Relaxed point defects in ZnSnAsP (I212121)

Each is one defect in a periodic cell, named by the atoms that it adds and removes. Nearby atoms may have rearranged, and its site needn't be the most stable one. Unless it was free, the lattice is the bulk crystal's, which may come from another functional.

Zn in place of one As atom (As11P12Sn12Zn13, charge +1), loosely relaxed in r2SCAN:
48
Lattice="-2.8689 -8.6483 -5.7789 2.8689 -8.6483 5.7789 -11.4755 0 0" pbc="T T T"
Zn -8.476 -7.119 -4.678
Sn -11.309 -10.057 -4.463
Sn -5.729 -10.067 -4.365
Zn -2.831 -7.201 -4.427
As -7.441 -11.448 -2.952
As -1.515 -11.409 -2.897
Zn -9.77 -8.63 -2.921
As -4.136 -8.64 -2.886
As -7.426 -5.86 -2.904
As -1.52 -5.87 -2.813
Sn -11.502 -12.953 -1.443
Sn -5.812 -12.912 -1.438
Sn -5.735 -7.208 -1.429
Zn -8.689 -4.382 -1.378
Zn -2.844 -10.066 -1.334
Sn -11.31 -7.259 -1.306
Zn -2.853 -4.365 -1.336
Zn -8.482 -10.181 -1.123
P -7.195 -3.065 -0.125
P -10.045 -17.222 -0.005
P -7.228 -14.504 -0.015
P -1.43 -14.535 -0.007
P -10.07 -11.457 0.033
P -4.321 -11.424 -0.013
P -1.435 -8.74 0.031
P -4.313 -5.66 0.007
P -1.451 -2.979 -0.005
P -7.169 -8.688 0.056
P -10.069 -5.601 0.113
Zn -5.8 -4.326 1.298
Sn -2.921 -13.022 1.382
Zn -5.717 -10.078 1.369
Zn -0.05 -10.112 1.354
Sn -2.855 -7.178 1.43
Zn 0.011 -4.193 1.412
Sn -8.629 -12.996 1.492
Sn -8.636 -7.165 1.481
As -1.28 -11.634 2.85
As -7.022 -11.52 2.885
As 1.235 -8.667 2.878
As -4.455 -8.626 2.895
As -7.01 -5.746 2.906
As -1.299 -5.68 2.897
Sn -2.881 -10.164 4.276
Sn -8.622 -10.078 4.352
Zn -5.789 -7.22 4.431
Zn -0.013 -7.162 4.386
P -1.44 -8.612 5.697

Zn in place of one As atom (As11P12Sn12Zn13, charge +3), loosely relaxed in r2SCAN:
48
Lattice="-2.8689 -8.6483 -5.7789 2.8689 -8.6483 5.7789 -11.4755 0 0" pbc="T T T"
P -7.257 -8.623 -5.709
Zn -8.481 -6.906 -4.584
Zn -2.856 -7.184 -4.456
Sn -5.636 -10.095 -4.354
Sn -11.444 -10.047 -4.325
Zn -8.918 -9.299 -3.624
As -7.379 -11.506 -2.995
As -1.568 -11.529 -2.903
As -4.099 -8.637 -2.883
As -1.57 -5.822 -2.879
As -7.355 -5.739 -2.819
Sn -11.437 -7.295 -1.464
Sn -11.489 -13.005 -1.441
Sn -5.765 -12.938 -1.403
Sn -5.726 -7.221 -1.426
Zn -2.869 -10.109 -1.341
Zn -8.709 -4.302 -1.313
Zn -2.868 -4.348 -1.328
Zn -8.467 -10.246 -1.128
P -10.016 -17.187 0.011
P -7.25 -14.488 -0.03
P -1.457 -14.526 0.008
P -10.093 -11.452 0.006
P -4.308 -11.431 0.002
P -1.431 -8.783 -0.022
P -7.185 -8.715 0.027
P -10.066 -5.72 -0.013
P -4.297 -5.681 -0.011
P -7.192 -3 -0.022
P -1.419 -3.003 -0.038
Zn -5.722 -10.086 1.341
Zn -5.803 -4.371 1.294
Zn -0.007 -4.305 1.319
Sn -2.874 -12.975 1.416
Zn -0.036 -10.085 1.36
Sn -2.846 -7.197 1.404
Sn -8.633 -12.95 1.464
Sn -8.661 -7.206 1.47
As -1.244 -11.585 2.881
As -7.012 -11.507 2.881
As 1.211 -8.659 2.93
As -4.452 -8.649 2.862
As -7.011 -5.789 2.884
As -1.294 -5.726 2.888
Sn -2.896 -10.147 4.298
Sn -8.601 -10.074 4.353
Zn -5.75 -7.24 4.398
Zn -0.053 -7.156 4.444

Zn in place of one As atom (As11P12Sn12Zn13, charge -1), loosely relaxed in r2SCAN:
48
Lattice="-2.8689 -8.6483 -5.7789 2.8689 -8.6483 5.7789 -11.4755 0 0" pbc="T T T"
Zn -8.421 -7.269 -4.582
Sn -11.341 -9.924 -4.393
Zn -2.845 -7.185 -4.445
Sn -5.722 -10.119 -4.344
As -7.352 -11.562 -2.888
As -1.537 -11.448 -2.946
Zn -9.615 -8.679 -2.868
As -4.131 -8.653 -2.901
As -7.373 -5.841 -2.917
As -1.581 -5.804 -2.848
Sn -11.482 -12.925 -1.472
Sn -11.396 -7.367 -1.47
Sn -5.743 -13.043 -1.429
Zn -2.864 -10.123 -1.359
Sn -5.721 -7.219 -1.429
Zn -8.666 -4.395 -1.357
Zn -8.41 -10.073 -1.268
Zn -2.859 -4.349 -1.348
P -10.018 -11.397 -0.053
P -7.225 -3.011 -0.076
P -10.099 -17.223 -0.046
P -7.186 -14.591 0.041
P -1.412 -14.512 -0.036
P -4.319 -11.476 -0.015
P -1.502 -8.749 0.01
P -10.096 -5.685 0.012
P -4.314 -5.657 0.002
P -1.429 -2.996 -0.008
P -7.086 -8.721 0.085
Zn -0.05 -10.111 1.287
Zn -5.797 -4.307 1.296
Sn -8.64 -12.999 1.434
Sn -2.878 -13.017 1.402
Zn -5.686 -10.12 1.392
Sn -8.62 -7.184 1.412
Sn -2.876 -7.207 1.432
Zn 0.047 -4.278 1.356
As 1.266 -8.689 2.816
As -7.019 -11.565 2.877
As -1.262 -11.584 2.852
As -4.463 -8.639 2.92
As -7.015 -5.755 2.882
As -1.241 -5.773 2.876
Sn -2.875 -10.156 4.309
Sn -8.624 -10.101 4.319
Zn -5.797 -7.22 4.441
Zn 0.069 -7.214 4.361
P -1.347 -8.629 5.671

Zn in place of one As atom (As11P12Sn12Zn13, charge -3), loosely relaxed in r2SCAN:
48
Lattice="-2.8689 -8.6483 -5.7789 2.8689 -8.6483 5.7789 -11.4755 0 0" pbc="T T T"
Zn -8.611 -7.287 -4.58
Sn -5.753 -10.071 -4.376
Zn -2.829 -7.209 -4.432
Sn -11.295 -10.001 -4.258
As -7.367 -5.854 -2.986
As -1.6 -11.525 -2.934
As -7.396 -11.433 -2.899
Zn -9.567 -8.669 -2.935
As -4.137 -8.665 -2.893
As -1.588 -5.841 -2.795
Sn -5.762 -12.957 -1.523
Sn -11.298 -7.403 -1.533
Sn -11.492 -12.934 -1.446
Sn -5.755 -7.22 -1.448
Zn -8.613 -4.398 -1.401
Zn -2.856 -10.126 -1.336
Zn -8.644 -10.027 -1.252
Zn -2.862 -4.351 -1.341
P -7.207 -3.026 -0.075
P -10.032 -17.257 0.011
P -7.149 -14.502 -0.049
P -1.405 -14.52 -0.018
P -10.024 -11.464 0.024
P -4.318 -11.469 -0.018
P -1.459 -8.755 -0.007
P -10.055 -5.684 -0.016
P -4.321 -5.688 0.009
P -1.433 -2.979 0
P -7.117 -8.75 0.053
Zn -0.013 -10.082 1.31
Zn -5.749 -4.276 1.312
Zn 0.02 -4.339 1.334
Sn -8.663 -13.074 1.444
Sn -2.853 -12.986 1.438
Zn -5.709 -10.135 1.372
Sn -2.881 -7.257 1.422
Sn -8.57 -7.157 1.401
As 1.318 -8.645 2.818
As -7.044 -11.59 2.859
As -1.22 -11.529 2.885
As -4.484 -8.672 2.923
As -1.26 -5.8 2.853
As -6.988 -5.732 2.902
Sn -8.59 -10.089 4.334
Sn -2.859 -10.134 4.34
Zn 0.071 -7.207 4.366
Zn -5.769 -7.217 4.461
P -1.366 -8.557 5.667

Zn in place of one As atom (As11P12Sn12Zn13, charge +2, atomic moments summing to 0.6 μB), loosely relaxed in r2SCAN:
48
Lattice="-2.8689 -8.6483 -5.7789 2.8689 -8.6483 5.7789 -11.4755 0 0" pbc="T T T"
Zn -8.456 -7.096 -4.654
Sn -11.361 -10.114 -4.463
Zn -2.826 -7.217 -4.452
Sn -5.709 -10.081 -4.37
As -7.404 -11.491 -2.966
As -1.528 -11.474 -2.916
Zn -9.721 -8.694 -2.922
As -4.112 -8.658 -2.905
As -7.39 -5.834 -2.888
As -1.537 -5.861 -2.847
Sn -11.474 -12.983 -1.456
Sn -5.782 -12.95 -1.447
Sn -11.36 -7.254 -1.358
Sn -5.712 -7.221 -1.443
Zn -8.669 -4.351 -1.363
Zn -2.856 -10.09 -1.347
Zn -2.852 -4.359 -1.347
Zn -8.433 -10.237 -1.136
P -7.139 -3.064 -0.109
P -10.017 -17.227 -0.022
P -7.214 -14.528 -0.022
P -1.415 -14.543 -0.017
P -10.062 -11.459 0.009
P -4.307 -11.452 -0.025
P -1.422 -8.77 -0.004
P -7.158 -8.708 0.028
P -4.285 -5.688 -0.013
P -1.438 -2.989 -0.029
P -10.049 -5.636 0.063
Zn -5.709 -10.107 1.343
Zn -0.034 -10.115 1.344
Zn -5.767 -4.356 1.297
Sn -2.888 -13.021 1.378
Sn -2.839 -7.203 1.416
Zn -0.013 -4.245 1.364
Sn -8.616 -12.999 1.462
Sn -8.628 -7.19 1.463
As -1.258 -11.627 2.846
As -7.01 -11.537 2.872
As -4.446 -8.658 2.864
As 1.242 -8.675 2.872
As -6.988 -5.778 2.884
As -1.274 -5.723 2.882
Sn -2.855 -10.15 4.271
Sn -8.61 -10.092 4.333
Zn -5.751 -7.242 4.404
Zn 0.003 -7.181 4.395
P -1.428 -8.613 5.717

Zn in place of one As atom (As11P12Sn12Zn13, charge -2, atomic moments summing to 0.5 μB), loosely relaxed in r2SCAN:
48
Lattice="-2.8689 -8.6483 -5.7789 2.8689 -8.6483 5.7789 -11.4755 0 0" pbc="T T T"
Zn -8.514 -7.275 -4.567
Sn -5.745 -10.088 -4.36
Zn -2.84 -7.196 -4.439
Sn -11.331 -9.971 -4.32
As -7.355 -5.835 -2.957
As -7.378 -11.498 -2.895
As -1.573 -11.496 -2.934
Zn -9.585 -8.676 -2.917
As -4.133 -8.659 -2.899
As -1.579 -5.826 -2.825
Sn -5.758 -13.001 -1.476
Sn -11.485 -12.935 -1.458
Sn -11.343 -7.391 -1.498
Sn -5.741 -7.221 -1.444
Zn -8.625 -4.397 -1.381
Zn -8.536 -10.055 -1.258
Zn -2.862 -10.127 -1.348
Zn -2.859 -4.353 -1.344
P -7.214 -3.017 -0.071
P -10.064 -17.238 -0.015
P -7.163 -14.545 0
P -1.41 -14.515 -0.027
P -4.319 -11.476 -0.02
P -10.029 -11.43 -0.01
P -1.484 -8.75 0.003
P -10.073 -5.68 -0.006
P -4.316 -5.68 0.002
P -1.436 -2.982 -0.005
P -7.104 -8.737 0.065
Zn -0.038 -10.092 1.307
Zn -5.769 -4.296 1.301
Zn 0.031 -4.305 1.341
Sn -8.651 -13.033 1.437
Sn -2.858 -12.994 1.42
Zn -5.7 -10.132 1.378
Sn -8.595 -7.17 1.404
Sn -2.879 -7.232 1.432
As 1.295 -8.666 2.82
As -7.029 -11.58 2.869
As -1.24 -11.555 2.874
As -4.477 -8.658 2.919
As -1.252 -5.78 2.863
As -6.999 -5.747 2.891
Sn -8.604 -10.095 4.327
Sn -2.868 -10.143 4.326
Zn 0.067 -7.209 4.362
Zn -5.779 -7.218 4.454
P -1.358 -8.588 5.665

Zn in place of one Sn atom (As12P12Sn11Zn13, charge -2), relaxed in r2SCAN:
48
Lattice="-2.8689 -8.6483 -5.7789 2.8689 -8.6483 5.7789 -11.4755 0 0" pbc="T T T"
Zn -8.597 -7.209 -4.455
Zn -2.875 -7.21 -4.422
Sn -11.47 -10.101 -4.35
Sn -5.746 -10.084 -4.348
As -7.331 -11.544 -2.882
As -1.608 -11.54 -2.893
As -4.147 -8.651 -2.87
As -9.879 -8.636 -2.892
As -7.322 -5.777 -2.892
As -1.598 -5.769 -2.874
Sn -5.675 -13.013 -1.475
Sn -11.471 -12.976 -1.432
Sn -11.518 -7.257 -1.383
Sn -5.688 -7.155 -1.378
Zn -8.6 -10.085 -1.346
Zn -2.821 -10.066 -1.302
Zn -2.924 -4.351 -1.301
Zn -8.605 -4.329 -1.344
P -10.038 -17.199 0.003
P -4.297 -17.207 -0.024
P -7.169 -14.509 -0.02
P -1.439 -14.508 0.001
P -10.038 -11.439 0.008
P -4.312 -11.431 0.002
P -7.163 -8.734 -0.004
P -10.05 -5.677 -0.005
P -7.157 -2.975 -0.007
P -1.434 -2.986 0.012
P -1.497 -8.683 0.072
P -4.233 -5.736 0.085
Zn -0.04 -10.066 1.303
Zn -5.698 -4.346 1.301
Sn -8.6 -12.99 1.43
Sn -2.868 -12.954 1.431
Zn -5.694 -10.032 1.393
Sn -8.606 -7.205 1.427
Zn -2.863 -7.213 1.37
Zn -0.04 -4.382 1.398
As -4.37 -8.548 2.794
As -1.369 -5.87 2.799
As -7.003 -11.526 2.885
As -1.265 -11.524 2.902
As 1.265 -8.651 2.886
As -6.996 -5.769 2.891
Sn -2.917 -10.042 4.293
Sn -8.612 -10.094 4.356
Zn -5.692 -7.269 4.39
Zn -0.036 -7.147 4.386

Sn in place of one Zn atom (As12P12Sn13Zn11, charge +2), relaxed in r2SCAN:
48
Lattice="-2.8689 -8.6483 -5.7789 2.8689 -8.6483 5.7789 -11.4755 0 0" pbc="T T T"
Sn -5.796 -10.132 -4.403
Zn -8.606 -7.205 -4.448
Sn -2.87 -7.204 -4.368
Sn -11.433 -10.128 -4.318
As -7.349 -11.533 -2.881
As -1.605 -11.545 -2.903
As -9.853 -8.646 -2.899
As -7.361 -5.762 -2.9
As -4.235 -8.754 -2.794
As -1.494 -5.655 -2.802
Sn -11.426 -12.941 -1.467
Sn -5.724 -12.967 -1.449
Sn -11.422 -7.251 -1.39
Sn -5.789 -7.157 -1.387
Zn -8.599 -10.079 -1.344
Zn -2.787 -10.133 -1.296
Zn -8.61 -4.324 -1.339
Zn -2.947 -4.282 -1.307
P -1.507 -14.447 -0.069
P -4.32 -17.197 -0.01
P -7.15 -14.504 -0.013
P -10.04 -11.417 -0.006
P -4.308 -11.424 -0.012
P -7.181 -8.743 0.004
P -1.429 -8.734 0.015
P -10.027 -5.668 0.001
P -4.31 -5.666 0.014
P -7.169 -2.982 -0.016
P -1.431 -2.994 0
Zn -5.73 -10.073 1.331
Zn 0.006 -10.084 1.338
Zn -5.739 -4.307 1.339
Zn 0.007 -4.343 1.331
Sn -8.545 -12.923 1.367
Sn -8.603 -7.203 1.433
Sn -2.871 -7.2 1.439
Sn -2.91 -12.923 1.47
As -6.982 -11.521 2.889
As -1.267 -11.51 2.885
As -4.475 -8.646 2.881
As 1.262 -8.642 2.873
As -6.994 -5.763 2.876
As -1.26 -5.761 2.882
Sn -8.651 -10.125 4.301
Sn -2.882 -10.081 4.341
Zn -5.696 -7.16 4.401
Zn -0.041 -7.249 4.398
P -7.108 -8.609 5.709
